Relaxed point defects in P2GeMg (I-42d)

Each is one defect in a periodic cell, named by the atoms that it adds and removes. Nearby atoms may have rearranged, and its site needn't be the most stable one. Unless it was free, the lattice is the bulk crystal's, which may come from another functional.

Mg in place of one P atom (Ge12Mg13P23, charge +4, atomic moments summing to 0.5 μB), relaxed in r2SCAN:
48
Lattice="2.8832 -8.6497 -5.3055 2.8832 8.6497 -5.3055 8.6497 -2.8832 5.3055" pbc="T T T"
Ge 5.827 -2.88 -7.914
Ge 5.645 3.311 -7.542
P 7.289 -1.575 -6.66
P 4.349 -4.162 -6.647
P 4.402 1.643 -6.604
Mg 6.07 -5.541 -5.482
Ge 2.952 -2.92 -5.3
Ge 8.802 -2.808 -5.333
Mg 5.873 -0.013 -5.291
Ge 8.663 2.875 -5.253
Ge 2.881 2.916 -5.224
Mg 5.808 5.8 -5.148
P 7.509 -4.192 -3.984
P 4.211 -1.456 -4.03
P 10.135 -1.387 -3.985
Mg 12.893 -1.444 -3.994
P 13.228 -4.223 -3.918
P 7.442 1.423 -3.944
P 4.205 4.304 -3.904
Mg 5.808 -8.754 -2.81
Ge 8.663 -5.769 -2.734
Mg 5.875 -2.775 -2.701
Ge 2.964 -0.033 -2.688
Ge 8.782 0.035 -2.638
Mg 5.818 2.829 -2.582
Ge 8.715 5.67 -2.64
Mg 11.344 -3.068 -2.406
P 6.998 -6.93 -1.581
P 1.582 -1.435 -1.449
P 7.322 -1.24 -1.355
P 10.212 -10.327 -1.332
P 4.338 1.198 -1.264
P 10.168 1.301 -1.273
P 7.272 4.482 -1.305
P 9.98 -4.655 -1.181
P 4.465 -4.342 -1.245
Mg 8.449 -8.56 -0.445
Ge 0.18 -0.202 -0.148
Mg 8.651 -2.868 0.018
Ge 5.894 0.002 -0.013
Mg 8.712 2.91 0.043
P 10.348 -7.395 1.246
P 7.115 -4.357 1.314
P 4.664 -1.451 1.333
P 10.316 -1.494 1.32
P 7.106 1.445 1.347
Mg 8.668 -5.864 2.578
Mg 8.723 -0.019 2.613

Mg in place of one P atom (Ge12Mg13P23, charge -2, atomic moments summing to 0.3 μB), relaxed in r2SCAN:
48
Lattice="2.8832 -8.6497 -5.3055 2.8832 8.6497 -5.3055 8.6497 -2.8832 5.3055" pbc="T T T"
Ge 5.626 -2.684 -8.155
P 7.003 -1.064 -7.237
Mg 9.467 -1.075 -6.853
P 4.205 1.743 -6.702
P 4.406 -4.077 -6.642
Mg 5.684 0.123 -5.477
Ge 2.987 -8.515 -5.268
Mg 5.852 -5.72 -5.298
Ge 2.935 -2.864 -5.301
Ge 8.21 -2.944 -5.257
Ge 8.629 2.891 -5.298
Mg 5.693 5.887 -5.25
Mg 11.663 0.034 -5.151
P 12.969 -4.274 -4.245
P 9.833 -1.451 -4.118
P 4.017 4.414 -4.05
P 4.243 -1.408 -4.022
P 7.308 1.469 -4.016
P 7.373 -4.491 -3.73
Mg 4.791 -7.753 -3.351
Mg 11.487 -2.856 -2.761
Mg 5.691 2.996 -2.775
Ge 2.892 -0.013 -2.702
Ge 8.621 0.009 -2.743
Ge 3.088 -5.834 -2.626
Mg 5.726 -2.926 -2.587
Ge 8.633 -5.941 -2.52
P 7.046 4.69 -1.471
P 10.054 -10.246 -1.356
P 1.419 -1.264 -1.421
P 7.202 -1.251 -1.358
P 4.344 1.31 -1.398
P 9.97 1.337 -1.379
P 7.09 -7.193 -1.29
P 10.108 -4.54 -1.338
P 4.267 -4.4 -1.157
Mg 8.439 3.001 -0.184
Mg 8.661 -2.888 -0.055
Ge 11.409 0.051 -0.056
Ge 5.764 0.04 -0.02
P 7.121 -4.382 1.282
P 4.495 -1.375 1.342
P 10.215 -1.435 1.32
P 7.059 1.463 1.302
P 10.423 -7.21 1.375
Ge 5.831 -2.897 2.546
Mg 8.711 -5.821 2.629
Mg 8.654 0.035 2.679

Mg in place of one Ge atom (Ge11Mg13P24, charge -2), loosely relaxed in r2SCAN:
48
Lattice="2.8832 -8.6497 -5.3055 2.8832 8.6497 -5.3055 8.6497 -2.8832 5.3055" pbc="T T T"
Ge 5.695 -2.951 -7.952
Mg 8.653 0.044 -7.904
P 7.218 -1.68 -6.665
P 4.333 1.656 -6.667
P 4.331 -4.248 -6.583
Mg 5.805 0.01 -5.426
Ge 2.912 -2.92 -5.303
Ge 8.645 -2.905 -5.298
Mg 11.546 -0.004 -5.295
Mg 5.778 -5.833 -5.234
P 4.248 -1.439 -4.075
P 7.38 -4.334 -3.952
P 9.931 -1.465 -3.962
P 7.377 1.432 -4.013
P 4.144 4.319 -3.99
P 4.22 -7.158 -3.858
P 13.091 -4.432 -3.912
Ge 2.931 -0.067 -2.719
Ge 8.652 -0.008 -2.667
Mg 5.77 2.888 -2.682
Ge 8.664 -5.773 -2.633
Ge 2.965 -5.727 -2.64
Mg 5.763 -2.876 -2.643
Mg 11.564 -2.94 -2.644
P 1.512 -1.291 -1.459
P 9.974 -10.188 -1.388
P 4.332 1.267 -1.375
P 10.092 1.28 -1.354
P 7.231 -7.008 -1.257
P 10.09 -4.508 -1.279
P 7.209 -1.259 -1.308
P 7.201 4.506 -1.345
P 4.315 -4.432 -1.25
Ge 5.772 -5.718 0.019
Mg 8.639 -2.89 0.042
Mg 2.8 -2.829 -0.039
Ge 5.732 0.015 -0.004
Ge 11.53 -0.001 -0.018
Mg 8.656 2.9 0.001
P 10.287 -7.223 1.328
P 10.283 -1.451 1.315
P 4.404 -1.403 1.279
P 7.034 1.459 1.297
P 7 -4.284 1.375
Mg 8.69 -5.742 2.62
Ge 5.702 -2.781 2.638
Mg 8.603 -0.031 2.648
Mg 8.647 -2.875 5.299

Mg in place of one Ge atom (Ge11Mg13P24, charge -1, atomic moments summing to 0.5 μB), loosely relaxed in r2SCAN:
48
Lattice="2.8832 -8.6497 -5.3055 2.8832 8.6497 -5.3055 8.6497 -2.8832 5.3055" pbc="T T T"
Mg 5.768 -0.001 -10.583
Ge 5.705 -2.94 -7.952
Mg 8.637 0.047 -7.913
P 7.217 -1.668 -6.667
P 4.338 1.655 -6.662
P 4.338 -4.235 -6.589
Mg 5.804 0.011 -5.412
Ge 2.917 -2.918 -5.299
Ge 8.648 -2.896 -5.297
Mg 11.532 -0.016 -5.267
Mg 5.806 -5.815 -5.244
P 4.256 -1.453 -4.068
P 7.391 -4.332 -3.954
P 7.373 1.43 -4.003
P 4.144 4.328 -3.991
P 4.208 -7.113 -3.884
P 13.07 -4.427 -3.907
P 9.927 -1.471 -3.948
Ge 2.949 -0.059 -2.736
Ge 8.648 -0.007 -2.66
Mg 5.766 2.887 -2.684
Ge 8.663 -5.775 -2.622
Ge 2.956 -5.713 -2.611
Mg 5.775 -2.882 -2.639
Mg 11.554 -2.94 -2.623
P 1.495 -1.281 -1.495
P 9.977 -10.173 -1.449
P 4.333 1.265 -1.371
P 7.214 -7.012 -1.264
P 10.088 -4.52 -1.269
P 7.213 -1.265 -1.306
P 10.088 1.276 -1.346
P 7.197 4.496 -1.332
P 4.316 -4.42 -1.243
Ge 5.757 -5.724 0.025
Mg 8.643 -2.891 0.034
Mg 2.79 -2.823 -0.03
Ge 5.74 0.007 -0.009
Ge 11.54 0.004 -0.023
Mg 8.652 2.881 0.013
P 10.294 -7.227 1.327
P 10.3 -1.46 1.293
P 4.402 -1.389 1.286
P 7.023 1.445 1.317
P 7.002 -4.289 1.357
Mg 8.656 -5.761 2.611
Ge 5.687 -2.825 2.623
Mg 8.668 -0.028 2.619

Ge in place of one P atom (Ge13Mg12P23, charge -1), relaxed in r2SCAN:
48
Lattice="2.8832 -8.6497 -5.3055 2.8832 8.6497 -5.3055 8.6497 -2.8832 5.3055" pbc="T T T"
Ge 5.736 -2.858 -7.98
Mg 8.715 -0.04 -7.877
P 4.328 -4.136 -6.635
P 7.204 -1.631 -6.618
P 4.298 1.672 -6.628
Mg 5.83 -5.731 -5.367
Mg 5.753 0.03 -5.36
Ge 2.906 -8.632 -5.297
Ge 2.881 -2.884 -5.296
Ge 8.648 -2.895 -5.295
Mg 5.727 5.79 -5.305
Ge 4.29 -7.21 -3.961
P 7.391 -4.326 -3.967
P 13.117 -4.33 -4.02
P 4.173 -1.43 -3.999
P 9.931 -1.435 -3.989
P 7.373 1.441 -4.009
P 4.124 4.335 -3.978
Ge 2.908 -5.758 -2.664
Mg 5.747 -2.898 -2.652
Mg 11.559 -2.868 -2.66
Ge 2.874 -0.022 -2.666
Ge 8.636 -0.008 -2.674
Mg 5.758 2.883 -2.7
Mg 11.515 2.875 -2.664
Ge 8.656 -5.774 -2.646
P 1.416 -1.284 -1.361
P 4.351 1.25 -1.371
P 10.067 -10.294 -1.325
P 7.244 -7.019 -1.275
P 4.304 -4.469 -1.284
P 10.109 -4.492 -1.335
P 7.205 -1.277 -1.33
P 10.056 1.269 -1.332
P 7.185 4.492 -1.349
Mg 8.691 -8.648 0.019
Ge 5.767 -5.745 -0.002
Mg 8.65 -2.894 -0.003
Ge 5.759 -0.006 0
Ge 11.491 0.002 0.01
Mg 8.617 2.88 -0.006
P 10.255 -7.179 1.343
P 7.039 -4.323 1.334
P 4.482 -1.45 1.32
P 10.233 -1.446 1.344
P 7.041 1.425 1.339
Ge 5.755 -2.882 2.635
Mg 8.637 -0.018 2.702

Ge in place of one Mg atom (Ge13Mg11P24, charge +2), relaxed in r2SCAN:
48
Lattice="2.8832 -8.6497 -5.3055 2.8832 8.6497 -5.3055 8.6497 -2.8832 5.3055" pbc="T T T"
Ge 5.702 -2.84 -8.012
P 4.351 -4.139 -6.66
P 7.132 -1.503 -6.608
P 4.394 1.525 -6.601
Ge 2.931 -2.879 -5.352
Ge 8.621 2.85 -5.35
Mg 5.795 -5.734 -5.319
Ge 5.766 0.001 -5.309
Ge 2.871 2.864 -5.253
Ge 8.629 -2.845 -5.244
P 13.132 -4.297 -4.062
P 4.197 -7.219 -4.039
P 7.374 -4.307 -3.954
P 4.278 -1.377 -4.008
P 9.941 -1.409 -3.977
P 7.267 1.365 -3.999
P 4.154 4.362 -3.981
Mg 5.798 -8.61 -2.688
Ge 2.957 -5.809 -2.697
Ge 8.665 -5.76 -2.655
Mg 11.514 -2.931 -2.682
Ge 2.926 0.06 -2.653
Ge 8.617 5.776 -2.652
Mg 5.807 -2.898 -2.594
Ge 8.624 -0.082 -2.624
Mg 5.714 2.918 -2.635
P 10.094 -10.265 -1.356
P 1.478 -1.268 -1.388
P 10.115 1.222 -1.359
P 7.222 -7.038 -1.329
P 4.305 -4.521 -1.331
P 10.09 -4.495 -1.298
P 4.349 1.282 -1.303
P 7.138 4.557 -1.331
P 7.207 -1.297 -1.248
Mg 8.632 2.887 -0.057
Mg 8.696 -8.62 -0.013
Mg 2.876 -2.877 -0.027
Ge 5.764 0.009 0.033
Mg 8.61 -2.959 0.079
P 10.326 -7.186 1.345
P 4.477 -1.452 1.315
P 10.256 -1.463 1.332
P 7.051 1.46 1.324
P 6.953 -4.418 1.389
Mg 8.668 -5.787 2.647
Mg 8.646 0.01 2.639
Ge 8.677 -2.873 5.243

Ge in place of one Mg atom (Ge13Mg11P24, charge +1, atomic moments summing to 0.5 μB), relaxed in r2SCAN:
48
Lattice="2.8832 -8.6497 -5.3055 2.8832 8.6497 -5.3055 8.6497 -2.8832 5.3055" pbc="T T T"
Ge 5.761 -2.852 -7.962
P 4.355 -4.139 -6.634
P 7.247 -1.617 -6.578
P 4.305 1.651 -6.579
Ge 5.762 -0.013 -5.443
Ge 8.605 2.842 -5.354
Mg 5.778 -5.749 -5.282
Ge 2.935 -2.861 -5.328
Ge 8.705 -2.927 -5.279
P 4.168 -7.219 -3.991
P 7.401 -4.326 -3.958
P 13.152 -4.303 -3.989
P 4.272 -1.36 -4.006
P 9.944 -1.433 -3.973
P 7.252 1.35 -4.037
P 4.147 4.366 -3.987
Mg 5.784 -8.645 -2.666
Ge 2.903 -5.781 -2.674
Ge 8.604 -0.057 -2.66
Ge 2.921 0.067 -2.671
Mg 5.718 2.887 -2.666
Ge 8.639 5.745 -2.664
Ge 8.662 -5.771 -2.637
Mg 5.815 -2.886 -2.633
Mg 11.538 -2.883 -2.641
P 4.316 -4.503 -1.352
P 1.468 -1.257 -1.386
P 10.03 1.297 -1.379
P 10.087 -10.285 -1.338
P 7.213 -7.05 -1.324
P 10.103 -4.494 -1.306
P 7.203 -1.283 -1.271
P 4.336 1.286 -1.293
P 7.216 4.461 -1.344
Mg 8.68 -8.639 -0.005
Mg 2.878 -2.873 -0.035
Mg 8.633 -2.924 0.041
Ge 0.019 -0.004 -0.029
Ge 5.763 0.005 0.034
Ge 11.468 0.07 0.006
Mg 8.642 2.882 0.017
P 10.304 -7.177 1.329
P 6.978 -4.39 1.321
P 4.482 -1.461 1.323
P 10.254 -1.428 1.317
P 7.046 1.438 1.358
Mg 8.647 -5.767 2.632
Mg 8.653 -0.003 2.673
